Relaxed point defects in YIrZn (Cmcm)

Each is one defect in a periodic cell, named by the atoms that it adds and removes. Nearby atoms may have rearranged, and its site needn't be the most stable one. Unless it was free, the lattice is the bulk crystal's, which may come from another functional.

One Zn vacancy (Ir16Y16Zn15), relaxed in r2SCAN:
47
Lattice="8.2469 0 -5.5378 8.2469 0 5.5378 0 -9.9062 5.5378" pbc="T T T"
Zn 4.123 0 -2.769
Ir 8.247 -5.81 -1.374
Y 8.247 -2.846 -1.404
Ir 6.206 -0.83 -1.394
Ir 10.288 -0.83 -1.394
Zn 6.183 -4.963 0.005
Zn 10.311 -4.963 0.005
Zn 4.138 0 0
Zn 8.247 0 0
Zn 12.355 0 0
Ir 6.142 -9.017 1.426
Ir 10.352 -9.017 1.426
Y 4.115 -7.058 1.393
Y 8.247 -7.066 1.38
Y 12.379 -7.058 1.393
Ir 4.112 -4.105 1.384
Ir 8.247 -4.136 1.387
Ir 12.382 -4.105 1.384
Y 2.044 -2.059 1.351
Y 6.187 -2.106 1.387
Y 10.306 -2.106 1.387
Y 14.45 -2.059 1.351
Zn 8.247 -9.865 2.707
Zn 2.053 -4.953 2.769
Zn 6.173 -4.953 2.769
Zn 10.321 -4.953 2.769
Zn 14.441 -4.953 2.769
Zn 4.123 0 2.769
Zn 8.247 -0.041 2.831
Y 4.115 -2.848 4.144
Y 12.379 -2.848 4.144
Ir 6.142 -0.889 4.112
Ir 10.352 -0.889 4.112
Y 2.044 -7.847 4.187
Y 6.187 -7.801 4.151
Y 10.306 -7.801 4.151
Y 14.45 -7.847 4.187
Ir 4.112 -5.801 4.154
Ir 8.247 -5.771 4.151
Ir 12.382 -5.801 4.154
Y 8.247 -2.84 4.158
Zn 6.183 -4.943 5.533
Zn 10.311 -4.943 5.533
Ir 6.206 -9.076 6.932
Ir 10.288 -9.076 6.932
Y 8.247 -7.06 6.941
Ir 8.247 -4.096 6.911
